Relaxed structures from a DFT study of Cu substituting for Co at the coincidence interface of Si-terminated CoSi2(111) with Ta-terminated WC-type TaN(0001)

They can include metastable forms and reference structures, such as a clean host or a free molecule. Learned potentials proposed many of the starting structures, and made any amorphous part.

A periodic cell (Co34CuN36Si70Ta48), relaxed in r2SCAN with the first 45 atoms held:
189
Lattice="9.3964 3.255 0 -7.5171 6.51 0 -0.1639 0.9145 26.5371" pbc="T T T"
Si 1.687 0.742 0.128
Si -0.131 4.011 0.103
Si 3.576 4.045 0.129
Si 7.318 3.988 0.099
Si -3.946 4.058 0.101
Si -2.024 7.272 0.135
Si 1.707 7.274 0.096
N 1.868 2.199 21.622
N -0.972 2.737 21.575
N 6.531 3.838 21.599
N 3.727 4.382 21.619
N 0.939 4.903 21.608
N -1.88 5.462 21.583
N -4.708 6.033 21.604
N 5.61 6.568 21.572
N -2.832 8.194 21.626
N 2.803 7.103 21.67
N -0.011 7.632 21.677
N 1.852 9.805 21.669
Ta 0.573 3.221 23.025
Ta 5.259 4.99 23.018
Ta -3.072 6.56 23.031
Ta -2.212 3.837 23.082
Ta 8.086 4.396 23.073
Ta 2.438 5.461 23.113
Ta -0.325 5.97 23.085
Ta -5.94 7.055 23.11
Ta 4.397 7.661 23.074
Ta -1.253 8.77 23.114
Ta 3.425 2.756 23.169
Ta 1.547 8.18 23.328
Si 5.187 3.729 25.204
Si 1.699 3.808 25.207
Si 3.328 7.011 25.234
Si -0.369 7.232 25.238
Si -4.138 7.261 25.209
Si 1.672 10.322 25.232
Si -2.219 3.852 25.54
Co -0.35 2.758 25.626
Co -2.204 6.015 25.647
Co 5.301 6.028 25.629
Co -5.937 5.936 25.697
Co 1.456 6.027 25.702
Co -0.284 9.345 25.703
Co 3.421 2.764 26.134
Si -0.161 1.826 1.57
Si -5.794 5.084 1.582
Si -2.023 5.091 1.576
Si 1.716 5.092 1.585
Si 5.477 5.099 1.571
Si -0.147 8.35 1.585
Si 3.611 1.829 1.789
Co -3.904 4.004 2.339
Co -0.153 3.992 2.344
Co 7.359 4.01 2.338
Co 1.727 7.255 2.347
Co 1.693 0.728 2.374
Co 3.606 4.039 2.378
Co -1.992 7.238 2.384
Si -2.029 2.916 3.142
Si 5.499 2.921 3.148
Si -3.904 6.16 3.146
Si 3.615 6.196 3.143
Si 1.703 9.413 3.148
Si 1.723 2.914 3.154
Si -0.124 6.148 3.153
Si -3.886 3.985 4.654
Si -0.132 3.978 4.663
Si 3.628 3.977 4.682
Si 7.385 3.987 4.654
Si -5.772 7.231 4.676
Si -1.999 7.235 4.684
Si 1.749 7.232 4.664
Co -2.013 2.899 5.436
Co 1.749 2.886 5.443
Co 5.52 2.896 5.433
Co -0.122 6.143 5.446
Co 3.638 6.146 5.429
Co -3.88 6.153 5.428
Co 1.742 9.402 5.434
Si -0.134 1.807 6.19
Si 3.64 1.809 6.201
Si -2 5.062 6.211
Si 1.761 5.059 6.197
Si 5.517 5.06 6.217
Si -0.123 8.311 6.21
Si 3.637 8.317 6.164
Si -2.013 2.9 7.725
Si 1.767 2.87 7.729
Si 5.544 2.879 7.71
Si -0.107 6.115 7.738
Si 3.662 6.103 7.717
Si -3.839 6.151 7.712
Si 1.776 9.361 7.717
Co -0.156 1.786 8.505
Co 3.694 1.813 8.516
Co 1.785 5.036 8.497
Co 5.53 5.03 8.548
Co -1.996 5.052 8.537
Co -0.116 8.278 8.527
Co 3.703 8.268 8.452
Si -5.735 7.206 9.107
Si 7.397 3.926 9.223
Si 1.815 7.21 9.227
Si -3.836 3.945 9.315
Si -0.105 3.977 9.27
Si 3.641 3.958 9.306
Si -1.985 7.198 9.333
Si -0.054 1.833 10.722
Si 1.803 5.035 10.75
Si 3.74 8.278 10.701
Si 3.665 1.768 10.762
Si -1.978 5.046 10.804
Si 5.514 5.028 10.796
Si -0.08 8.199 10.752
Co -5.734 7.215 11.323
Co 1.895 7.266 11.539
Co -0.096 3.986 11.622
Cu 7.353 3.772 11.764
Co -3.735 3.862 11.789
Co 3.606 4.014 11.76
Co -1.943 7.136 11.843
Si 0.117 6.179 12.098
Si -1.833 2.714 12.233
Si 1.78 2.747 12.237
Si 5.303 2.815 12.243
Si -4.035 6.084 12.226
Si 3.721 6.188 12.155
Si 1.962 9.451 12.246
Ta 5.291 4.936 14.182
Ta 3.43 2.817 14.338
Ta 2.429 5.481 14.296
Ta -5.936 7.139 14.261
Ta 4.376 7.671 14.31
Ta 0.524 3.325 14.378
Ta -2.251 3.887 14.396
Ta 8.117 4.363 14.367
Ta 1.53 8.134 14.376
Ta -1.237 8.693 14.417
Ta -0.405 6.008 14.459
Ta -3.104 6.607 14.463
N 1.852 2.237 15.79
N -0.992 2.756 15.837
N 6.545 3.857 15.801
N 3.731 4.409 15.767
N -4.726 6.028 15.814
N 5.587 6.569 15.788
N 2.791 7.088 15.812
N 1.865 9.8 15.799
N 0.905 4.925 15.857
N -1.931 5.478 15.915
N -0.016 7.633 15.895
N -2.836 8.217 15.872
Ta 5.293 4.937 17.229
Ta -5.98 7.104 17.25
Ta 3.418 2.77 17.262
Ta 0.599 3.3 17.27
Ta -2.229 3.841 17.281
Ta 8.116 4.386 17.263
Ta 2.481 5.474 17.258
Ta -0.338 6.014 17.313
Ta -3.168 6.569 17.301
Ta 4.349 7.645 17.253
Ta 1.545 8.186 17.289
Ta -1.277 8.737 17.294
N 1.858 2.213 18.717
N -0.968 2.751 18.719
N 6.549 3.85 18.713
N 3.731 4.39 18.71
N 0.923 4.927 18.727
N -1.903 5.47 18.737
N -4.733 6.017 18.719
N 5.602 6.557 18.706
N 2.792 7.101 18.732
N -2.845 8.197 18.735
N 1.856 9.809 18.731
N -0.016 7.646 18.752
Ta 3.422 2.76 20.186
Ta 0.608 3.294 20.163
Ta -2.217 3.84 20.161
Ta 8.116 4.376 20.173
Ta 5.295 4.928 20.151
Ta 2.486 5.473 20.185
Ta -0.324 6.012 20.192
Ta -3.154 6.561 20.172
Ta -5.977 7.097 20.183
Ta 4.356 7.648 20.172
Ta 1.546 8.183 20.233
Ta -1.273 8.725 20.194

A slab (Co34CuN36Si70Ta48), relaxed in r2SCAN with the first 45 atoms held:
189
Lattice="9.3964 3.255 0 -7.5171 6.51 0 0 0 37.41" pbc="T T F"
N -0.974 2.744 13.722
N -3.788 3.32 13.722
N 6.529 3.841 13.749
N 0.934 4.908 13.749
N -1.882 5.469 13.722
N -4.71 6.039 13.749
N -0.03 0.044 13.817
N 4.682 1.687 13.768
N 1.865 2.205 13.768
N 3.722 4.386 13.768
N 2.799 7.108 13.817
N -0.016 7.635 13.817
Ta -1.312 1.146 15.223
Ta 0.571 3.227 15.17
Ta -2.215 3.844 15.227
Ta -5.002 4.412 15.223
Ta 5.255 4.995 15.17
Ta -0.329 5.974 15.223
Ta -3.073 6.565 15.17
Ta 1.574 0.55 15.258
Ta 6.261 2.263 15.258
Ta 3.423 2.759 15.314
Ta 2.434 5.465 15.258
Ta 1.544 8.184 15.473
Si -0.207 0.553 17.38
Si 5.188 3.728 17.352
Si 1.702 3.803 17.352
Si 3.328 7.006 17.38
Si -0.368 7.228 17.38
Si -4.138 7.257 17.352
Si -2.215 3.844 17.686
Co -0.345 2.753 17.779
Co 7.234 2.831 17.846
Co -5.937 5.933 17.846
Co -2.204 6.009 17.779
Co 1.456 6.023 17.846
Co 5.302 6.026 17.779
Co 3.423 2.759 18.279
Si 1.526 1.652 18.813
Si -0.294 4.922 18.784
Si 7.155 4.897 18.784
Si -4.108 4.968 18.784
Si 3.413 4.956 18.813
Si -2.187 8.18 18.813
Si 1.544 8.184 18.778
Cu 0.918 4.93 4.529
Ta 1.539 0.585 6.507
Ta -1.274 1.125 6.506
Ta 6.237 2.218 6.507
Ta 3.419 2.764 6.494
Ta 0.599 3.277 6.5
Ta -2.209 3.846 6.49
Ta -5.03 4.387 6.505
Ta 5.306 4.934 6.503
Ta 2.507 5.482 6.503
Ta -0.354 6.032 6.502
Ta -3.157 6.562 6.503
Ta 1.542 8.179 6.501
N -0.023 0.04 7.982
N 4.673 1.679 7.977
N 1.86 2.208 7.98
N -0.967 2.752 7.977
N -3.778 3.304 7.974
N 6.555 3.843 7.981
N 3.743 4.386 7.98
N 0.918 4.93 7.968
N -1.909 5.475 7.977
N -4.721 6.015 7.981
N 2.8 7.107 7.985
N -0.023 7.651 7.985
Ta 1.542 0.588 9.414
Ta -1.275 1.129 9.411
Ta 6.242 2.217 9.414
Ta 3.423 2.76 9.409
Ta 0.605 3.301 9.403
Ta -2.214 3.845 9.4
Ta -5.035 4.388 9.411
Ta 5.302 4.93 9.407
Ta 2.483 5.473 9.41
Ta -0.333 6.015 9.407
Ta -3.155 6.559 9.407
Ta 1.544 8.184 9.423
N -0.024 0.041 10.881
N 4.677 1.679 10.867
N 1.86 2.214 10.866
N -0.964 2.755 10.857
N -3.783 3.306 10.858
N 6.554 3.842 10.863
N 3.731 4.386 10.866
N 0.92 4.93 10.86
N -1.896 5.473 10.857
N -4.722 6.016 10.863
N 2.793 7.103 10.88
N -0.017 7.643 10.88
Ta 1.541 0.589 12.332
Ta -1.28 1.123 12.321
Ta 6.244 2.214 12.331
Ta 3.423 2.759 12.331
Ta 0.607 3.297 12.303
Ta -2.215 3.844 12.299
Ta -5.039 4.396 12.321
Ta 5.297 4.929 12.305
Ta 2.485 5.475 12.33
Ta -0.325 6.014 12.32
Ta -3.152 6.562 12.304
Ta 1.544 8.184 12.376
Si -0.34 2.75 20.259
Si 7.188 2.763 20.269
Si -5.973 6.007 20.269
Si -2.204 6.015 20.259
Si 1.537 6.019 20.268
Si 5.297 6.025 20.26
Si 3.423 2.761 20.471
Co -4.087 4.934 21.032
Co -0.337 4.921 21.028
Co 7.176 4.935 21.031
Co 1.544 8.186 21.038
Co 1.508 1.654 21.071
Co 3.422 4.973 21.07
Co -2.181 8.164 21.07
Si -0.363 0.579 21.847
Si -2.215 3.845 21.831
Si 1.536 3.848 21.842
Si 5.308 3.85 21.84
Si -4.094 7.091 21.847
Si -0.312 7.081 21.842
Si 3.426 7.13 21.848
Si -0.334 4.928 23.349
Si 1.545 1.675 23.381
Si -4.093 4.929 23.357
Si 3.424 4.936 23.378
Si 7.18 4.934 23.353
Si -2.207 8.184 23.377
Si 1.542 8.19 23.363
Co -0.341 0.597 24.141
Co -2.213 3.845 24.124
Co 1.545 3.848 24.13
Co 5.304 3.846 24.126
Co -4.088 7.095 24.14
Co -0.33 7.093 24.132
Co 3.42 7.108 24.142
Si -0.335 2.763 24.898
Si 3.424 2.759 24.892
Si 7.181 2.757 24.888
Si -5.976 6.02 24.891
Si -2.212 6.01 24.898
Si 1.546 6.015 24.903
Si 5.302 6.017 24.884
Si -0.335 0.605 26.446
Si -2.221 3.846 26.418
Si 1.55 3.836 26.42
Si 5.305 3.843 26.428
Si -4.076 7.092 26.444
Si -0.323 7.103 26.422
Si 3.412 7.093 26.447
Co -0.34 2.784 27.213
Co 3.425 2.758 27.193
Co 7.184 2.755 27.19
Co -5.971 6.016 27.187
Co -2.184 6.007 27.215
Co 1.531 5.994 27.217
Co 5.306 6.015 27.188
Si 1.543 1.666 27.964
Si -4.095 4.937 27.957
Si -0.33 4.927 27.983
Si 3.437 4.926 27.966
Si 7.18 4.918 27.959
Si -2.217 8.191 27.965
Si 1.556 8.182 27.962
Si -0.345 2.805 29.499
Si 3.437 2.75 29.485
Si 7.188 2.77 29.484
Si -5.969 6.014 29.49
Si -2.166 6.007 29.497
Si 1.517 5.979 29.499
Si 5.293 6.008 29.483
Co 1.484 1.691 30.258
Co 3.402 4.944 30.262
Co 7.211 4.941 30.252
Co -4.039 4.973 30.251
Co 1.563 8.118 30.255
Co -2.212 8.153 30.26
Si -0.342 0.515 30.89
Si -2.317 3.783 30.908
Si 1.655 3.777 30.916
Si 5.306 3.843 30.899
Si -4.15 7.144 30.893
Si 3.497 7.129 30.892
Si -0.328 7.222 30.916

A slab (Co34CuN36Si70Ta48), relaxed in r2SCAN with the first 45 atoms held:
189
Lattice="9.3964 3.255 0 -7.5171 6.51 0 0 0 37.41" pbc="T T F"
N -0.974 2.744 13.722
N -3.788 3.32 13.722
N 6.529 3.841 13.749
N 0.934 4.908 13.749
N -1.882 5.469 13.722
N -4.71 6.039 13.749
N -0.03 0.044 13.817
N 4.682 1.687 13.768
N 1.865 2.205 13.768
N 3.722 4.386 13.768
N 2.799 7.108 13.817
N -0.016 7.635 13.817
Ta -1.312 1.146 15.223
Ta 0.571 3.227 15.17
Ta -2.215 3.844 15.227
Ta -5.002 4.412 15.223
Ta 5.255 4.995 15.17
Ta -0.329 5.974 15.223
Ta -3.073 6.565 15.17
Ta 1.574 0.55 15.258
Ta 6.261 2.263 15.258
Ta 3.423 2.759 15.314
Ta 2.434 5.465 15.258
Ta 1.544 8.184 15.473
Si -0.207 0.553 17.38
Si 5.188 3.728 17.352
Si 1.702 3.803 17.352
Si 3.328 7.006 17.38
Si -0.368 7.228 17.38
Si -4.138 7.257 17.352
Si -2.215 3.844 17.686
Co -0.345 2.753 17.779
Co 7.234 2.831 17.846
Co -5.937 5.933 17.846
Co -2.204 6.009 17.779
Co 1.456 6.023 17.846
Co 5.302 6.026 17.779
Co 3.423 2.759 18.279
Si 1.526 1.652 18.813
Si -0.294 4.922 18.784
Si 7.155 4.897 18.784
Si -4.108 4.968 18.784
Si 3.413 4.956 18.813
Si -2.187 8.18 18.813
Si 1.544 8.184 18.778
Ta 1.543 0.589 6.506
Ta -1.275 1.131 6.505
Ta 6.243 2.217 6.506
Ta 3.423 2.76 6.504
Ta 0.605 3.302 6.502
Ta -2.215 3.845 6.5
Ta -5.035 4.388 6.505
Ta 5.302 4.929 6.502
Ta 2.483 5.473 6.506
Ta -0.335 6.016 6.505
Ta -3.155 6.558 6.502
Ta 1.544 8.185 6.511
N -0.022 0.045 7.984
N 4.677 1.676 7.98
N 1.858 2.216 7.979
N -0.962 2.758 7.977
N -3.782 3.303 7.977
N 6.555 3.844 7.98
N 3.735 4.387 7.98
N 0.918 4.93 7.98
N -1.901 5.473 7.977
N -4.721 6.015 7.98
N 2.795 7.101 7.984
N -0.02 7.643 7.984
Ta 1.543 0.589 9.412
Ta -1.275 1.13 9.409
Ta 6.243 2.216 9.412
Ta 3.423 2.759 9.409
Ta 0.605 3.301 9.405
Ta -2.215 3.844 9.4
Ta -5.036 4.388 9.409
Ta 5.301 4.929 9.405
Ta 2.483 5.473 9.412
Ta -0.334 6.016 9.409
Ta -3.154 6.558 9.405
Ta 1.544 8.184 9.424
N -0.024 0.041 10.88
N 4.677 1.679 10.866
N 1.86 2.213 10.866
N -0.964 2.755 10.858
N -3.784 3.306 10.857
N 6.554 3.842 10.863
N 3.732 4.386 10.866
N 0.92 4.93 10.862
N -1.897 5.473 10.857
N -4.722 6.017 10.863
N 2.793 7.104 10.88
N -0.017 7.643 10.88
Ta 1.541 0.589 12.331
Ta -1.28 1.123 12.32
Ta 6.244 2.214 12.331
Ta 3.423 2.759 12.331
Ta 0.607 3.297 12.304
Ta -2.215 3.844 12.299
Ta -5.039 4.396 12.32
Ta 5.297 4.929 12.304
Ta 2.485 5.475 12.331
Ta -0.325 6.014 12.321
Ta -3.152 6.562 12.304
Ta 1.544 8.184 12.376
Si -0.339 2.748 20.259
Si 7.19 2.762 20.269
Si -5.971 6.006 20.269
Si -2.203 6.014 20.259
Si 1.539 6.017 20.269
Si 5.298 6.023 20.26
Si 3.425 2.759 20.471
Co -4.085 4.932 21.031
Co -0.336 4.92 21.031
Co 7.177 4.933 21.03
Co 1.545 8.184 21.037
Co 1.51 1.653 21.07
Co 3.424 4.971 21.07
Co -2.179 8.162 21.069
Si -0.361 0.577 21.844
Si -2.214 3.842 21.828
Si 1.538 3.845 21.84
Si 5.309 3.848 21.84
Si -4.092 7.09 21.844
Si -0.31 7.08 21.839
Si 3.428 7.128 21.844
Si 1.546 1.671 23.38
Si -4.089 4.928 23.355
Si -0.331 4.925 23.357
Si 3.428 4.933 23.378
Si 7.182 4.929 23.354
Si -2.206 8.18 23.378
Si 1.546 8.185 23.361
Co -0.339 0.59 24.134
Co -2.211 3.841 24.122
Co 1.547 3.844 24.129
Co 5.307 3.842 24.127
Co -4.088 7.094 24.133
Co -0.327 7.09 24.129
Co 3.426 7.105 24.135
Si -0.334 2.757 24.893
Si 3.427 2.755 24.892
Si 7.183 2.754 24.888
Si -5.973 6.016 24.89
Si -2.212 6.008 24.894
Si 1.55 6.012 24.899
Si 5.304 6.013 24.883
Si -0.333 0.594 26.441
Si -2.214 3.839 26.424
Si 1.553 3.835 26.425
Si 5.307 3.838 26.43
Si -4.08 7.09 26.438
Si -0.326 7.096 26.427
Si 3.42 7.092 26.441
Co 7.186 2.748 27.187
Co -0.332 2.768 27.202
Co 3.426 2.755 27.191
Co -5.969 6.011 27.184
Co -2.195 6.004 27.202
Co 1.542 6 27.204
Co 5.31 6.011 27.184
Si 1.553 1.662 27.979
Si -4.095 4.925 27.971
Si -0.327 4.923 27.957
Si 3.439 4.92 27.976
Si 7.183 4.915 27.97
Si -2.212 8.184 27.976
Si 1.555 8.182 27.977
Si -0.333 2.725 29.491
Si 3.431 2.751 29.487
Si 7.189 2.754 29.486
Si -5.966 6.009 29.493
Si -2.23 6.029 29.49
Si 1.58 6.017 29.492
Si 5.306 6.007 29.485
Co 1.528 1.673 30.27
Co -4.07 4.938 30.262
Co 3.428 4.931 30.267
Co 7.197 4.921 30.259
Co -2.212 8.169 30.267
Co 1.558 8.156 30.267
Cu -0.328 4.923 30.449
Si -0.334 0.552 30.916
Si 5.31 3.838 30.908
Si -4.113 7.112 30.916
Si 3.459 7.107 30.915
Si -2.312 3.775 30.997
Si 1.657 3.779 31.005
Si -0.329 7.215 31.005
